Relaxed structures from a DFT study of a free-standing (11-20) film of 11 cation layers cut from wurtzite (P63mc) ZnO; bare

They can include metastable forms, forms that only their symmetry keeps from distorting, and reference structures, such as a clean host or a free molecule. Many lattices were held, and may come from another functional. Learned potentials proposed many of the starting structures, and made any amorphous part.

A film (22 O and 22 Zn atoms), relaxed in r2SCAN+rVV10:
44
Lattice="5.2 0 0 0 5.5957 0 0 0 30.2" pbc="T T F"
O 1.966 1.829 7.004
O 4.566 3.779 7.004
Zn 0.137 2.087 7.245
Zn 2.737 3.521 7.245
Zn 2.595 0.902 8.584
O 4.569 0.963 8.633
O 1.968 4.643 8.635
Zn 5.195 4.705 8.585
O 1.975 1.851 10.236
O 4.575 3.752 10.235
Zn 5.198 1.884 10.272
Zn 2.598 3.72 10.272
Zn 2.591 0.932 11.86
O 4.568 0.94 11.871
O 1.968 4.661 11.872
Zn 5.191 4.67 11.86
O 1.97 1.862 13.482
Zn 5.194 1.871 13.487
Zn 2.594 3.727 13.487
O 4.57 3.737 13.481
Zn 2.592 0.929 15.1
O 4.568 0.935 15.099
O 1.968 4.66 15.101
Zn 5.193 4.666 15.1
O 1.97 1.859 16.719
Zn 5.194 1.868 16.713
Zn 2.594 3.724 16.713
O 4.57 3.734 16.718
Zn 2.591 0.926 18.34
O 4.568 0.935 18.328
O 1.968 4.655 18.329
Zn 5.191 4.664 18.34
Zn 5.199 1.876 19.928
Zn 2.599 3.712 19.928
O 1.976 1.844 19.965
O 4.576 3.745 19.964
Zn 2.597 0.891 21.615
O 4.571 0.953 21.566
O 1.971 4.633 21.567
Zn 5.197 4.695 21.616
Zn 0.141 2.075 22.955
Zn 2.74 3.509 22.955
O 1.969 1.817 23.196
O 4.569 3.767 23.195
